Relaxed point defects in Li2PtS2 (Cmc21)

Each is one defect in a periodic cell, named by the atoms that it adds and removes. Nearby atoms may have rearranged, and its site needn't be the most stable one. Unless it was free, the lattice is the bulk crystal's, which may come from another functional.

One S vacancy (Li24Pt12S23, charge -2), relaxed in r2SCAN:
59
Lattice="3.5115 -9.1218 0 8.7787 4.5609 0 3.5115 0 10.3183" pbc="T T T"
Pt 3.487 -7.747 0.037
Pt 3.496 1.317 0.06
Pt 2.046 -3.066 0.428
Pt 4.976 -3.068 0.408
Li 8.795 -0.49 0.913
Li 6.965 -5.011 1.025
Li 10.534 -5.139 1.085
Li 1.704 -0.517 1.19
Li 5.31 -0.512 1.229
Li 3.501 -5.135 1.265
S 6.96 -2.372 1.265
S 10.453 -2.32 1.298
S 8.808 2.127 1.251
S 5.257 -6.924 1.389
S 5.308 2.137 1.354
Li 5.36 -2.97 3.213
Li 8.676 -2.893 3.173
Li 10.415 1.592 3.24
Li 7.003 -7.424 3.334
Li 7.055 1.616 3.349
Li 12.294 -2.984 3.582
S 10.568 -4.997 3.714
S 3.465 -4.93 3.75
S 7.069 -4.885 3.751
S 1.847 -0.493 3.78
S 5.285 -0.541 3.899
S 8.708 -0.482 3.879
Pt 5.287 -5.772 5.015
Pt 8.794 -5.827 5.029
Pt 8.795 3.226 5.021
Pt 10.534 -1.327 5.081
Pt 3.518 -1.346 5.188
Pt 7.027 -1.353 5.252
S 12.366 -2.203 6.264
S 7.023 2.366 6.293
S 7.021 -6.586 6.38
Li 10.627 -4.113 6.371
Li 7.049 -4.011 6.381
Li 14.11 -4.03 6.396
Li 8.798 0.493 6.365
Li 12.162 0.469 6.373
Li 5.234 0.57 6.363
S 10.475 2.417 6.433
S 8.855 -2.192 6.5
S 5.238 -2.193 6.568
Li 9.004 2.99 8.493
S 10.845 -4.42 8.814
Li 3.997 -2.192 8.844
Li 10.311 -1.884 8.754
Li 7.083 -1.543 8.821
S 11.885 0.053 8.782
Li 13.968 -1.317 8.929
Li 8.813 -5.861 8.955
S 14.079 -4 9.002
S 8.686 0.485 9.012
S 5.245 0.562 9.035
S 7.019 -4.032 9.211
Pt 12.25 -3.254 10.276
Pt 10.529 1.244 10.274

One S vacancy (Li24Pt12S23, charge -1, atomic moments summing to 0.7 μB), loosely relaxed in r2SCAN:
59
Lattice="3.5115 -9.1218 0 8.7787 4.5609 0 3.5115 0 10.3183" pbc="T T T"
Pt 3.503 -7.793 0.02
Pt 8.727 -3.219 0.022
Pt 3.524 1.285 0.04
Pt 5.132 -3.267 0.092
Pt 2.238 -2.971 0.437
Li 8.91 -0.472 0.941
Li 10.563 -5.141 1.125
Li 5.354 -0.567 1.137
Li 7.023 -5.086 1.154
Li 1.698 -0.467 1.243
S 8.914 2.145 1.241
Li 3.524 -5.155 1.253
S 6.946 -2.396 1.335
S 10.51 -2.38 1.331
S 5.324 2.144 1.333
S 5.27 -6.972 1.361
Li 5.38 -3.016 3.228
Li 8.722 -2.945 3.221
Li 6.968 1.585 3.329
Li 10.326 1.594 3.301
Li 6.961 -7.524 3.38
Li 12.231 -3.021 3.618
S 3.475 -4.978 3.784
S 7.026 -4.994 3.809
S 10.499 -5.041 3.792
S 5.22 -0.569 3.799
S 1.755 -0.482 3.815
S 8.717 -0.479 3.818
Pt 8.749 -5.855 5.141
Pt 5.249 -5.838 5.092
Pt 10.5 -1.297 5.111
Pt 8.752 3.248 5.117
Pt 3.471 -1.334 5.162
Pt 6.982 -1.321 5.165
Li 6.987 -4.001 6.344
S 12.283 -2.218 6.341
Li 5.211 0.548 6.348
Li 8.766 0.552 6.329
Li 10.505 -4.054 6.363
Li 14.082 -4.035 6.391
Li 12.158 0.51 6.371
S 6.983 -6.634 6.481
S 5.221 -2.172 6.496
S 8.767 -2.125 6.482
S 6.991 2.423 6.452
S 10.467 2.449 6.495
Li 10.471 -1.632 8.563
Li 8.962 3.04 8.556
Li 7.23 -1.54 8.698
Li 14.003 -1.438 8.704
Li 8.841 -6.034 8.807
Li 4.162 -2.067 8.815
S 12.053 0.191 8.812
S 10.571 -4.136 8.979
S 14.021 -4.004 9.017
S 5.262 0.497 9.018
S 8.767 0.51 9.017
S 6.947 -4.034 9.111
Pt 10.603 1.287 10.278

One S vacancy (Li24Pt12S23, charge +1, atomic moments summing to 0.8 μB), relaxed in r2SCAN:
59
Lattice="3.5115 -9.1218 0 8.7787 4.5609 0 3.5115 0 10.3183" pbc="T T T"
Pt 3.474 -7.819 0.019
Pt 8.673 -3.268 0.044
Pt 3.532 1.262 0.048
Pt 7.123 1.298 0.038
Li 3.487 -5.159 1.203
Li 6.963 -5.134 1.176
Li 10.558 -5.14 1.216
Li 1.712 -0.566 1.196
Li 8.804 -0.567 1.187
Li 5.333 -0.549 1.199
S 5.256 -7.017 1.343
S 6.849 -2.456 1.322
S 10.476 -2.446 1.344
S 5.318 2.119 1.343
S 8.951 2.109 1.311
Li 7.022 -7.597 3.444
Li 8.854 -3.004 3.408
Li 12.362 -2.981 3.406
Li 6.954 1.531 3.405
Li 5.386 -3.016 3.458
Li 10.355 1.525 3.536
S 7.071 -5.059 3.789
S 10.561 -5.071 3.838
S 3.524 -4.95 3.754
S 1.776 -0.524 3.827
S 5.245 -0.509 3.826
S 8.743 -0.486 3.792
Pt 5.273 -5.815 5.098
Pt 10.549 -1.241 5.099
Pt 8.792 -5.873 5.154
Pt 3.517 -1.319 5.183
Pt 7.023 -1.305 5.156
Pt 8.789 3.246 5.178
Li 7.051 -3.989 6.264
Li 5.251 0.553 6.338
S 6.995 -6.679 6.444
Li 10.553 -4.004 6.365
Li 14.04 -4.012 6.365
S 8.825 -2.112 6.441
S 12.296 -2.068 6.431
Li 8.787 0.557 6.384
Li 12.297 0.57 6.359
S 5.287 -2.146 6.497
S 7.024 2.437 6.508
S 10.543 2.425 6.52
Li 7.014 -1.46 8.515
Li 8.867 -6.117 8.584
Li 10.438 -1.583 8.625
Li 13.971 -1.558 8.611
Li 3.584 -1.543 8.591
Li 8.877 3.019 8.638
S 7.037 -3.995 8.87
S 10.475 -4.102 9.023
S 13.976 -4.037 9.021
S 5.257 0.516 9.007
S 8.83 0.502 9.038
S 12.347 0.471 9.017
Pt 5.445 -3.281 10.259
Pt 8.598 -3.276 10.282

One Pt vacancy (Li24Pt11S24, charge -2), loosely relaxed in r2SCAN:
59
Lattice="3.5115 -9.1218 0 8.7787 4.5609 0 3.5115 0 10.3183" pbc="T T T"
Pt 5.209 -3.261 0.032
Pt 1.734 -3.218 0.047
Pt 7.03 1.382 0.023
Li 10.564 -4.941 0.965
Li 1.743 -0.419 0.993
S 5.286 -6.94 1.23
Li 3.463 -5.22 1.192
Li 6.963 -5.121 1.243
Li 8.804 -0.556 1.228
Li 5.253 -0.527 1.191
S 6.995 -2.401 1.313
S 10.447 -2.386 1.287
S 5.236 2.207 1.317
S 8.775 2.312 1.321
S 3.486 -2.402 1.39
Li 12.289 -2.963 3.103
Li 6.806 -7.394 3.169
Li 8.942 -2.825 3.217
Li 10.619 1.631 3.442
Li 6.947 1.651 3.356
Li 5.339 -2.997 3.543
S 3.569 -5.121 3.845
S 1.802 -0.396 3.799
S 5.335 -0.433 3.8
S 7.053 -5.041 3.937
S 10.527 -4.997 3.856
S 8.807 -0.391 3.863
Pt 3.561 -1.297 5.085
Pt 7.054 -1.315 5.131
Pt 8.818 3.276 5.104
Pt 5.288 -5.922 5.234
Pt 8.823 -5.876 5.232
Pt 10.564 -1.308 5.169
Li 8.81 0.539 6.326
Li 7.064 -4.08 6.395
Li 13.996 -4.052 6.411
Li 10.539 -4.033 6.379
S 5.29 -2.233 6.377
Li 5.369 0.522 6.397
Li 12.317 0.499 6.402
S 10.596 2.376 6.366
S 12.271 -2.152 6.533
S 8.791 -2.136 6.49
S 7.127 2.411 6.471
S 7.072 -6.731 6.576
Li 12.196 -6.091 8.516
Li 7.023 -1.575 8.469
Li 10.551 -1.563 8.717
Li 12.262 3.218 8.824
S 13.819 -4.292 8.867
S 5.496 0.215 8.851
Li 8.495 -6.456 9.047
S 10.437 -4.103 8.997
Li 14.082 -1.811 8.977
S 8.854 0.478 9.007
S 12.281 0.535 9.026
S 6.968 -4.158 9.071
Pt 12.223 -3.29 10.278
Pt 7.043 1.273 10.262

One interstitial S atom (Li24Pt12S25, charge -2), loosely relaxed in r2SCAN:
61
Lattice="3.5115 -9.1218 0 8.7787 4.5609 0 3.5115 0 10.3183" pbc="T T T"
Pt 8.717 -3.221 0.033
Pt 5.214 -3.221 0.096
Li 1.724 -0.628 0.903
S 5.183 2.093 0.989
S 5.23 -6.948 1.111
Li 6.903 -5.08 1.145
Li 5.204 -0.577 1.14
S 8.55 2.042 1.124
Li 3.506 -5.064 1.209
Li 10.396 -5.1 1.181
S 10.55 -2.322 1.242
Li 8.754 -0.512 1.215
S 3.411 -2.401 1.383
S 7.005 -2.34 1.374
Li 7.542 -7.379 3.134
S 9.735 3.758 3.115
Li 11.974 -3.165 3.198
Li 8.598 -2.975 3.278
Li 5.284 -2.938 3.475
S 10.067 -4.814 3.588
S 6.823 -5.037 3.744
S 5.552 -0.317 3.733
S 3.533 -5.058 3.81
S 8.936 -0.344 3.793
Li 7.534 2.056 3.942
S 2.382 0.298 4.108
Li 10.646 1.641 4.099
Pt 8.592 -5.805 5.077
Pt 7.208 -1.29 5.054
Pt 10.586 -1.341 5.117
Pt 3.848 -1.111 5.13
Pt 5.205 -5.917 5.172
Li 10.63 -4.16 5.926
Pt 8.883 2.791 6.201
Li 7.036 -4.114 6.349
S 5.514 -2.237 6.346
S 8.863 -2.274 6.405
Li 12.455 0.456 6.403
Li 5.254 0.633 6.403
S 10.208 -6.588 6.53
Li 14.021 -4.106 6.453
S 12.25 -2.288 6.486
Li 8.8 0.308 6.488
S 11.072 2.464 6.518
S 6.96 -6.679 6.563
Li 6.947 -1.696 8.421
Li 10.568 -1.719 8.408
Li 5.285 -6.232 8.484
Li 8.748 -6.191 8.593
Li 12.176 2.867 8.732
Li 8.699 2.94 8.8
S 8.626 0.153 8.886
S 5.107 0.286 8.903
S 13.919 -4.15 9.004
S 12.342 0.262 8.961
S 7.02 -4.074 9.064
S 10.465 -4.076 9.076
Pt 10.441 1.096 10.1
Pt 6.912 1.198 10.113
Pt 6.943 -7.821 10.207
Pt 5.203 -3.28 10.313

One interstitial S atom (Li24Pt12S25, charge -1, atomic moments summing to 0.7 μB), loosely relaxed in r2SCAN:
61
Lattice="3.5115 -9.1218 0 8.7787 4.5609 0 3.5115 0 10.3183" pbc="T T T"
Pt 1.724 -3.27 0.026
Pt 5.243 -3.256 0.042
S 5.224 -7.055 1.146
Li 6.937 -5.127 1.12
Li 10.392 -5.126 1.102
Li 1.759 -0.555 1.141
Li 5.271 -0.543 1.148
S 5.147 2.118 1.109
Li 3.52 -5.111 1.174
S 10.559 -2.346 1.166
Li 8.778 -0.502 1.205
S 3.483 -2.412 1.348
S 7.035 -2.356 1.295
S 8.667 2.113 1.279
Li 7.429 -7.377 3.236
Li 8.537 -2.94 3.263
Li 11.754 -2.925 3.295
Li 5.308 -2.972 3.358
S 9.97 -4.816 3.528
S 5.576 -0.401 3.749
S 2.516 -0.177 3.652
Li 7.416 1.952 3.736
S 3.531 -5.082 3.814
S 6.818 -5.052 3.753
S 8.922 -0.417 3.825
Li 10.704 1.593 3.92
S 12.718 -5.028 4.008
Pt 8.592 -5.817 5.066
Pt 3.852 -1.292 5.068
Pt 7.208 -1.334 5.125
Pt 5.212 -5.931 5.178
Pt 10.598 -1.348 5.168
Li 10.586 -4.098 5.918
Pt 8.889 2.892 5.975
Li 14.101 -4.076 6.24
Li 5.271 0.556 6.339
Li 7.042 -4.104 6.377
S 5.497 -2.223 6.445
Li 8.84 0.321 6.43
Li 12.482 0.431 6.432
S 6.978 -6.733 6.52
S 10.238 -6.611 6.486
S 8.875 -2.263 6.48
S 12.281 -2.235 6.535
S 11.045 2.389 6.472
Li 10.566 -1.692 8.44
Li 14.055 -1.66 8.545
Li 8.703 -6.232 8.56
Li 6.954 -1.635 8.553
Li 12.222 2.92 8.686
Li 12.161 -6.111 8.773
S 13.95 -4.164 8.928
S 5.174 0.291 8.889
S 8.762 0.381 8.874
S 10.485 -4.114 9.032
S 12.308 0.388 9.023
S 7.012 -4.099 9.051
Pt 6.951 1.205 10.131
Pt 6.972 -7.877 10.176
Pt 10.484 1.258 10.217
Pt 12.255 -3.248 10.278

One interstitial Li atom (Li25Pt12S24, charge +1), loosely relaxed in r2SCAN:
61
Lattice="3.5115 -9.1218 0 8.7787 4.5609 0 3.5115 0 10.3183" pbc="T T T"
Pt 8.794 -3.241 0.021
Pt 3.5 1.325 0.048
Pt 3.508 -7.782 0.068
S 3.504 -2.368 1.117
Li 8.789 -0.552 1.146
Li 1.735 -0.527 1.13
Li 5.266 -0.545 1.103
Li 3.517 -5.102 1.172
Li 7.041 -5.123 1.159
Li 10.54 -5.109 1.174
S 8.801 2.15 1.186
S 7.002 -2.386 1.257
S 5.298 2.131 1.333
S 5.273 -6.97 1.404
S 10.524 -2.402 1.384
Li 6.733 -7.583 3.431
Li 9.192 -3.028 3.435
Li 6.179 -2.928 3.427
Li 3.372 -2.684 3.382
Li 9.368 1.7 3.436
Li 12.336 -3.001 3.456
Li 6.382 1.536 3.452
S 7.087 -5.093 3.82
S 3.529 -5.025 3.829
S 8.751 -0.552 3.846
S 10.597 -5.136 3.871
S 1.791 -0.63 3.92
S 5.235 -0.637 3.906
Pt 5.293 -5.859 5.138
Pt 8.803 -5.894 5.192
Pt 10.55 -1.297 5.157
Pt 7.044 -1.319 5.25
Pt 8.791 3.251 5.301
Pt 3.525 -1.285 5.373
Li 7.053 -4.024 6.373
Li 10.543 -4.01 6.393
S 12.322 -2.148 6.445
Li 8.798 0.532 6.425
Li 12.31 0.551 6.378
S 7.021 -6.732 6.464
Li 14.04 -4.003 6.46
S 8.835 -2.143 6.521
Li 5.291 0.54 6.474
S 5.317 -2.134 6.632
S 7.01 2.396 6.56
S 10.529 2.429 6.661
Li 5.31 -6.12 8.539
Li 8.857 -6.108 8.561
Li 7.034 -1.57 8.633
Li 10.577 -1.578 8.577
Li 8.834 3.004 8.605
Li 12.305 3 8.646
S 7.052 -4.159 8.928
S 12.253 0.418 8.946
S 10.596 -4.101 8.984
S 14.074 -4.041 9.042
S 5.249 0.541 9.046
S 8.727 0.487 9.006
Pt 5.27 -3.293 10.204
Pt 8.794 -3.271 10.237
Pt 10.521 1.285 10.284

One interstitial Pt atom (Li24Pt13S24, charge +4), loosely relaxed in r2SCAN:
61
Lattice="3.5115 -9.1218 0 8.7787 4.5609 0 3.5115 0 10.3183" pbc="T T T"
Pt 5.34 -3.218 0.001
Pt 3.582 1.315 0.101
Pt 7.093 1.354 0.064
Li 3.835 -5.18 0.933
Li 8.687 -0.613 0.899
Li 7.093 -5.1 1.191
Li 10.499 -5.029 1.177
S 10.629 -2.326 1.245
Li 5.316 -0.575 1.206
S 3.571 -2.427 1.327
S 7.115 -2.432 1.321
S 8.864 2.199 1.337
S 5.316 -7.047 1.414
Li 1.839 -0.527 1.357
S 5.352 2.141 1.415
Li 10.755 0.52 2.456
Li 12.285 -2.912 3.307
Li 7.075 -7.605 3.364
Li 4.811 -2.963 3.445
Li 6.721 1.436 3.395
Li 8.083 -2.953 3.511
S 10.068 -4.324 3.656
S 7.045 -5.164 3.866
S 3.642 -5.101 3.864
S 5.08 -0.515 3.922
S 8.725 -0.339 3.911
S 10.331 3.936 4.074
Pt 11.615 -5.607 4.627
Pt 9.809 1.541 4.635
Pt 8.931 -5.82 5.133
Pt 5.341 -5.953 5.213
Pt 6.96 -1.218 5.182
Pt 10.555 -1.144 5.17
Pt 3.392 -1.429 5.363
Li 14.023 -3.964 6.347
Li 7.053 -3.984 6.375
Li 12.503 0.444 6.444
Li 5.207 0.538 6.405
S 7.186 -6.67 6.474
Li 10.494 -3.871 6.481
S 5.303 -2.095 6.539
S 12.262 -2.089 6.5
S 8.767 -2.018 6.477
S 7.128 2.483 6.473
Li 8.575 0.445 6.729
S 10.699 2.018 6.707
Li 10.671 -1.518 8.515
Li 5.473 -6.029 8.641
Li 8.859 -6.004 8.558
Li 8.847 3.029 8.619
Li 7.177 -1.513 8.682
S 14.13 -3.988 8.913
Li 3.682 -1.339 8.878
S 7.088 -4.001 8.966
S 10.602 -4.043 9.003
S 5.394 0.588 9.005
S 12.333 0.633 8.991
S 8.839 0.494 9.118
Pt 7.113 -7.76 10.282
Pt 5.323 -3.208 10.306
Pt 12.38 -3.18 10.263

One interstitial Pt atom (Li24Pt13S24, charge +2), loosely relaxed in r2SCAN:
61
Lattice="3.5115 -9.1218 0 8.7787 4.5609 0 3.5115 0 10.3183" pbc="T T T"
Pt 3.458 -7.775 0.046
Pt 3.464 1.269 0.033
Pt 5.208 -3.304 0.052
Pt 8.723 -3.215 0.08
Li 3.471 -5.196 1.079
Li 1.668 -0.51 1.067
Li 7.031 -5.142 1.208
Li 10.483 -5.107 1.158
S 3.396 -2.424 1.206
Li 8.719 -0.575 1.162
Li 5.279 -0.534 1.217
S 8.757 2.164 1.156
S 5.263 2.095 1.317
S 5.25 -7.011 1.386
S 6.931 -2.402 1.384
S 10.491 -2.398 1.398
Li 12.081 -3.057 3.306
Li 6.837 -7.527 3.376
Li 8.929 -3.086 3.418
Pt 3.056 -2.842 3.408
Li 6.452 1.607 3.389
Li 9.34 1.576 3.36
Li 5.838 -2.938 3.539
S 3.607 -5.055 3.667
S 10.696 -5.159 3.833
S 7.199 -5.03 3.792
S 8.753 -0.608 3.819
S 1.981 -0.726 3.876
S 5.341 -0.465 4.077
Pt 5.37 -5.773 5.058
Pt 10.633 -1.259 5.059
Pt 8.889 -5.847 5.188
Pt 8.929 3.219 5.232
Pt 7.124 -1.337 5.314
Pt 3.629 -1.26 5.482
S 7.059 -6.66 6.427
Li 7.145 -4.015 6.373
Li 10.637 -4.014 6.405
S 12.408 -2.091 6.352
Li 8.84 0.533 6.438
Li 12.369 0.539 6.438
Li 5.424 0.653 6.436
Li 14.081 -3.978 6.519
S 8.987 -2.154 6.481
S 7.13 2.492 6.56
S 5.408 -2.142 6.712
S 10.587 2.409 6.68
Li 5.309 -6.101 8.514
Li 7.072 -1.558 8.538
Li 8.866 -6.079 8.619
Li 10.496 -1.553 8.614
Li 8.849 2.977 8.636
Li 3.568 -1.521 8.653
S 7.046 -4.13 8.947
S 12.233 0.41 8.936
S 8.698 0.413 9.005
S 5.2 0.554 9.003
S 10.506 -4.041 9.063
S 13.976 -4.004 9.054
Pt 5.233 -3.307 10.21
Pt 10.485 1.262 10.261

One interstitial Pt atom (Li24Pt13S24, charge +1, atomic moments summing to 0.8 μB), loosely relaxed in r2SCAN:
61
Lattice="3.5115 -9.1218 0 8.7787 4.5609 0 3.5115 0 10.3183" pbc="T T T"
Pt 3.487 -7.75 0.086
Pt 8.759 -3.219 0.065
Pt 3.483 1.315 0.055
S 3.466 -2.371 1.112
Li 1.704 -0.511 1.101
Li 3.469 -5.1 1.163
Li 7.032 -5.111 1.197
Li 10.518 -5.109 1.158
Li 8.748 -0.556 1.157
Li 5.28 -0.515 1.195
S 8.784 2.153 1.169
S 6.949 -2.393 1.323
S 5.286 2.128 1.333
S 5.27 -6.965 1.421
S 10.498 -2.371 1.407
Li 12.105 -3.064 3.297
Pt 3.118 -2.953 3.331
Li 6.788 -7.546 3.432
Li 8.938 -3.094 3.438
Li 6.455 1.611 3.418
Li 9.42 1.553 3.376
Li 5.825 -2.912 3.488
S 3.564 -5.141 3.755
S 10.672 -5.137 3.82
S 7.136 -5.017 3.805
S 1.946 -0.771 3.855
S 8.766 -0.628 3.855
S 5.325 -0.469 4.053
Pt 5.348 -5.826 5.109
Pt 10.597 -1.337 5.134
Pt 8.857 -5.83 5.17
Pt 8.89 3.219 5.225
Pt 7.1 -1.332 5.318
Pt 3.603 -1.268 5.446
Li 7.093 -4.01 6.374
Li 10.621 -4.022 6.398
S 12.398 -2.147 6.414
Li 8.834 0.536 6.416
Li 5.35 0.617 6.446
Li 12.323 0.568 6.361
S 7.082 -6.661 6.456
Li 14.112 -4.001 6.494
S 8.912 -2.181 6.547
S 7.085 2.471 6.532
S 5.378 -2.118 6.717
S 10.559 2.43 6.68
Li 5.288 -6.092 8.525
Li 8.861 -6.075 8.606
Li 7.063 -1.552 8.564
Li 10.504 -1.569 8.611
Li 3.572 -1.53 8.614
Li 8.845 2.996 8.599
S 7.044 -4.149 8.923
S 12.229 0.412 8.932
S 10.581 -4.093 9.02
S 8.704 0.465 9.006
S 5.221 0.571 9.045
S 14.039 -4 9.069
Pt 5.25 -3.281 10.179
Pt 8.763 -3.285 10.271
Pt 10.502 1.282 10.272

S in place of one Li atom (Li23Pt12S25, charge +1), loosely relaxed in r2SCAN:
60
Lattice="3.5115 -9.1218 0 8.7787 4.5609 0 3.5115 0 10.3183" pbc="T T T"
Pt 3.481 1.189 0.048
Pt 6.997 1.298 0.008
Li 8.771 -0.566 1.141
Li 6.972 -5.168 1.175
Li 10.503 -5.118 1.168
S 6.983 -2.454 1.216
S 10.473 -2.423 1.208
Li 1.552 -0.509 1.23
Li 5.362 -0.525 1.212
S 5.213 -7.102 1.328
S 3.483 -2.531 1.262
S 8.774 2.128 1.326
S 5.241 2.092 1.352
S 4.13 -4.448 2.017
Li 9.019 -3.036 3.265
Li 5.835 -2.97 3.444
Li 6.895 1.538 3.444
Li 7.059 -7.628 3.463
Li 12.39 -3.084 3.619
Li 10.072 1.587 3.583
S 8.734 -0.547 3.741
S 7.09 -5.059 3.802
S 10.547 -5.067 3.829
S 1.76 -0.509 3.829
S 5.271 -0.535 3.813
S 3.511 -4.719 4.061
Pt 10.534 -1.311 5.023
Pt 8.794 -5.914 5.146
Pt 5.284 -5.784 5.12
Pt 3.513 -1.332 5.147
Pt 7.036 -1.324 5.145
Pt 8.784 3.242 5.169
Li 7.06 -3.987 6.295
Li 10.513 -4.047 6.317
Li 5.24 0.517 6.318
S 6.997 -6.722 6.414
Li 14.065 -4.042 6.356
S 8.84 -2.128 6.43
S 12.289 -2.117 6.389
Li 8.777 0.511 6.395
S 5.275 -2.143 6.467
Li 12.324 0.581 6.527
S 7.038 2.358 6.47
S 10.538 2.38 6.474
Li 6.853 -1.502 8.415
Li 8.665 -6.112 8.603
Li 10.596 -1.569 8.565
Li 8.755 2.955 8.592
Li 12.224 3.056 8.613
S 6.964 -3.976 8.825
S 10.472 -4.112 8.892
S 14.011 -4.095 8.918
Li 14.122 -1.492 8.898
S 8.763 0.441 9.009
S 5.25 0.468 8.973
S 12.257 0.504 8.984
Pt 12.241 -3.318 10.232
Pt 5.248 -3.219 10.25
Pt 8.734 -3.212 10.152
Pt 6.981 -7.853 10.27

S in place of one Li atom (Li23Pt12S25, charge -1), loosely relaxed in r2SCAN:
60
Lattice="3.5115 -9.1218 0 8.7787 4.5609 0 3.5115 0 10.3183" pbc="T T T"
Pt 3.504 -7.831 0.005
Pt 3.512 1.274 0.004
Pt 8.764 -3.318 0.117
Pt 7.022 1.286 0.078
Pt 1.731 -3.056 0.28
Pt 5.254 -3.049 0.276
S 5.267 -6.98 1.293
Li 6.917 -5.123 1.251
Li 10.577 -5.057 1.317
S 10.553 -2.387 1.317
Li 1.66 -0.465 1.252
Li 5.326 -0.474 1.282
Li 8.839 -0.529 1.283
S 5.241 2.148 1.342
S 7.153 -2.421 1.555
S 3.494 -2.151 1.577
S 8.631 2.109 1.562
Li 12.363 -2.84 3.182
Li 8.924 -2.94 3.347
Li 5.03 -3.063 3.368
Li 10.601 1.522 3.474
Li 6.978 1.595 3.493
Li 6.965 -7.713 3.59
S 6.984 -5.187 3.815
S 1.714 -0.52 3.836
S 5.348 -0.532 3.839
S 10.51 -4.942 3.949
S 3.512 -5.048 3.961
S 8.836 -0.472 3.973
Pt 8.767 -6.019 5.105
Pt 3.524 -1.336 5.126
Pt 5.256 -6.05 5.152
Pt 7.053 -1.341 5.229
Pt 8.767 3.26 5.213
Pt 10.56 -1.318 5.309
Li 6.997 -4.016 6.017
S 7.027 -7.126 6.236
Li 5.322 0.452 6.323
Li 8.858 0.615 6.326
Li 10.505 -4.056 6.405
Li 13.946 -4.142 6.448
Li 12.368 0.469 6.415
S 5.245 -2.179 6.486
S 7.006 2.388 6.517
S 10.574 2.411 6.48
S 8.789 -2.209 6.573
S 12.309 -2.199 6.612
S 6.999 -5.078 8.148
Li 7.112 -1.17 8.191
Li 9.103 -6.168 8.595
Li 10.372 -1.561 8.628
Li 13.706 -1.674 8.708
Li 3.661 -1.561 8.659
Li 12.38 -6.052 8.99
S 14.016 -4.152 9.046
S 5.264 0.468 8.983
S 8.819 0.553 8.95
S 10.412 -4.029 9.182
S 6.997 -3.322 9.216
S 12.385 0.516 9.179

S in place of one Li atom (Li23Pt12S25, charge -3), loosely relaxed in r2SCAN:
60
Lattice="3.5115 -9.1218 0 8.7787 4.5609 0 3.5115 0 10.3183" pbc="T T T"
Pt 8.581 -3.443 0.071
S 2.653 -5.787 0.416
Li 10.672 -5.226 0.893
S 5.51 -7.063 1.098
Li 1.694 -0.491 1.129
Li 5.301 -0.481 1.147
S 5.292 2.117 1.106
S 3.465 -2.192 1.343
S 6.86 -2.559 1.389
Li 9.231 -1.107 1.403
S 8.723 2.105 1.389
Li 7.15 -5.103 1.554
S 9.756 -3.484 2.059
Li 11.856 -2.325 2.464
Li 10.615 1.681 3.225
Li 5.058 -2.894 3.267
Li 7.152 1.557 3.371
Li 6.898 -7.658 3.555
S 5.346 -0.279 3.662
S 8.983 -0.293 3.809
S 3.698 -5.043 3.945
S 1.672 -0.394 3.878
S 7.137 -5.209 4.05
Li 8.573 -3.185 4.026
S 10.61 -5.25 4.137
Pt 3.59 -1.19 4.985
Pt 7.106 -1.169 4.975
Pt 10.632 -1.278 5.173
Pt 8.865 -6.007 5.442
Pt 5.347 -5.93 5.358
Pt 8.887 3.197 5.385
S 5.35 -2.075 6.194
Li 9.002 0.653 6.202
Li 10.604 -4.015 6.348
S 8.773 -2.134 6.308
Li 12.407 0.581 6.318
Li 7.011 -4.073 6.394
Li 14.06 -4.039 6.484
Li 5.287 0.526 6.491
S 10.844 2.473 6.491
S 12.291 -2.157 6.593
S 7.16 2.32 6.73
S 7.043 -6.744 6.786
Li 7.383 -1.182 8.262
Li 3.513 -1.556 8.562
Li 10.73 -1.434 8.623
S 6.93 -3.381 8.717
Li 13.896 -1.61 8.662
S 9 0.549 8.72
Li 12.018 -5.981 8.773
S 10.353 -3.841 8.813
S 5.354 0.108 8.932
S 12.411 0.526 8.931
S 13.984 -4.079 9.085
Li 8.162 -5.466 9.288
Pt 7.185 -7.774 10.127
Pt 7.141 1.154 10.084
Pt 8.664 -2.968 10.202
Pt 10.624 1.281 10.213
Pt 5.255 -3.074 10.302

S in place of one Li atom (Li23Pt12S25, charge -2, atomic moments summing to 0.7 μB), loosely relaxed in r2SCAN:
60
Lattice="3.5115 -9.1218 0 8.7787 4.5609 0 3.5115 0 10.3183" pbc="T T T"
Pt 8.634 -3.451 0.087
S 11.162 -1.268 0.679
Li 10.631 -5.233 0.912
S 5.449 -6.882 1.099
Li 1.743 -0.489 1.095
Li 5.284 -0.518 1.133
S 5.307 2.109 1.196
S 3.488 -2.261 1.284
Li 8.833 -0.824 1.287
S 8.775 2.139 1.329
S 6.889 -2.556 1.386
Li 7.075 -5.083 1.489
S 9.905 -3.312 1.996
Li 12.144 -2.353 2.594
Li 5.037 -2.898 3.232
Li 10.619 1.652 3.244
Li 7.126 1.544 3.399
S 5.324 -0.365 3.72
Li 7.007 -7.667 3.796
S 8.901 -0.306 3.838
Li 8.61 -3.079 3.948
S 1.692 -0.433 3.875
S 7.145 -5.148 4.015
S 3.667 -4.958 3.964
S 10.591 -5.233 4.085
Pt 3.568 -1.229 5.06
Pt 7.081 -1.2 5.062
Pt 10.607 -1.25 5.174
Pt 5.34 -5.886 5.32
Pt 8.851 -6.004 5.398
Pt 8.861 3.195 5.356
Li 6.998 -4.004 6.329
Li 10.628 -3.997 6.303
S 5.326 -2.073 6.338
Li 8.947 0.625 6.264
Li 12.375 0.605 6.326
S 8.794 -2.145 6.364
Li 14.025 -4.043 6.466
Li 5.301 0.512 6.474
S 10.764 2.47 6.54
S 12.299 -2.134 6.552
S 7.024 -6.805 6.686
S 7.131 2.315 6.704
Li 7.27 -1.365 8.399
Li 3.581 -1.569 8.537
Li 10.655 -1.464 8.504
Li 13.976 -1.505 8.649
Li 12.115 -6.021 8.726
Li 8.682 -5.78 8.731
S 10.444 -3.877 8.818
S 6.995 -3.692 8.769
S 8.92 0.491 8.832
S 12.361 0.511 8.918
S 5.29 0.28 8.983
S 14.029 -4.016 9.078
Pt 7.149 -7.54 10.102
Pt 8.72 -3.092 10.204
Pt 7.104 1.224 10.172
Pt 5.274 -3.163 10.267
Pt 10.606 1.267 10.251
